Relaxed point defects in ScBO3 (R-3c)

Each is one defect in a periodic cell, named by the atoms that it adds and removes. Nearby atoms may have rearranged, and its site needn't be the most stable one. Unless it was free, the lattice is the bulk crystal's, which may come from another functional.

One Sc vacancy (B22O66Sc21, net moment 3 μB), relaxed in r2SCAN:
109
Lattice="-2.3813 -1.3749 10.2012 -9.5254 2.7497 -5.1006 4.7627 -8.2492 -15.3017" pbc="T T T"
O -0.678 -6.689 -16.566
B -4.765 -5.493 -16.57
O -3.388 -5.496 -16.562
O -5.451 -4.299 -16.558
O 1.006 -6.839 -14.064
B -2.375 -6.87 -14.026
B 2.389 -6.834 -14.016
O -1.683 -5.678 -14.028
O -4.07 -3.935 -14.035
O -6.147 -2.762 -14.019
O 2.982 -8.043 -13.899
Sc -4.781 -5.483 -12.769
Sc -0.013 -5.488 -12.742
O 1.366 -8.255 -11.468
O -0.696 -7.059 -11.488
O -3.067 -5.328 -11.49
O 1.69 -5.32 -11.483
B -7.126 -4.114 -11.492
O -5.751 -4.124 -11.467
B -2.387 -4.132 -11.478
O -1.008 -4.126 -11.472
O -3.073 -2.938 -11.48
Sc -2.374 -6.875 -10.201
Sc 2.367 -6.885 -10.203
Sc -4.77 -2.749 -10.208
O 0.672 -6.686 -8.953
O -4.037 -4.317 -8.963
O 3.075 -8.44 -8.949
O -4.068 -6.71 -8.942
B -4.728 -5.516 -8.92
O -1.388 -5.49 -8.93
B -0.009 -5.496 -8.935
O 0.682 -4.303 -8.923
O -6.431 -2.564 -8.902
B -7.131 -1.379 -8.925
O -6.072 -5.405 -8.801
Sc 0.011 -8.258 -7.657
Sc 2.381 -4.125 -7.651
Sc -7.162 -4.114 -7.617
Sc -2.363 -4.113 -7.637
O 1.656 -7.976 -6.518
B -2.378 -6.869 -6.382
O -1.001 -6.855 -6.394
O -3.075 -5.677 -6.389
O -0.675 -3.945 -6.381
O -8.161 -2.736 -6.36
B -4.763 -2.742 -6.365
O -3.385 -2.746 -6.379
B 0.008 -2.748 -6.374
O -5.45 -1.547 -6.366
O -7.849 0.159 -6.372
O 1.726 -5.646 -6.339
O -5.454 -3.929 -6.35
Sc -4.762 -5.5 -5.107
Sc 0.002 -5.508 -5.111
Sc -7.146 -1.366 -5.091
Sc -2.382 -1.374 -5.094
O -1.691 -2.945 -3.852
O -8.87 -1.228 -3.862
O 0.705 -7.033 -3.829
O -1.695 -5.327 -3.835
B -7.152 -4.126 -3.827
O -3.759 -4.129 -3.822
B -2.381 -4.132 -3.836
O 1.017 -4.138 -3.842
O -6.469 -2.929 -3.82
O -4.069 -1.197 -3.812
O -6.143 -0.019 -3.807
B -4.766 -0.005 -3.82
O -8.8 1.101 -3.683
Sc -4.781 -2.761 -2.564
Sc 0.018 -2.76 -2.585
Sc -7.155 1.384 -2.544
O -1.072 -1.469 -1.4
B -0.013 -5.496 -1.276
O -0.713 -4.311 -1.299
O -7.826 -2.571 -1.278
B -7.135 -1.378 -1.266
O -5.756 -1.384 -1.271
B -2.416 -1.358 -1.281
O -3.076 -0.164 -1.259
O -10.219 1.565 -1.253
O -3.107 -2.558 -1.238
O -7.816 -0.188 -1.249
Sc -2.374 -4.126 0.007
Sc -9.511 0.01 0.002
Sc -4.77 0.001 0
O -4.071 -3.936 1.279
O -1.394 -2.751 1.266
B -0.018 -2.761 1.291
O -6.136 -2.748 1.271
B -4.757 -2.742 1.277
O -8.834 -1.554 1.282
O -4.077 -1.546 1.288
O -6.448 0.185 1.287
O -8.51 1.381 1.267
Sc -7.131 -1.386 2.541
Sc -2.363 -1.391 2.568
O -10.126 1.168 3.698
O -0.997 -4.113 3.818
O -3.074 -2.939 3.834
O -5.461 -1.196 3.827
B -9.533 -0.041 3.815
B -4.769 -0.004 3.825
O -8.15 -0.035 3.863
O -1.693 -2.576 6.356
O -3.756 -1.378 6.361
B -2.379 -1.381 6.368
O -6.466 -0.186 6.364
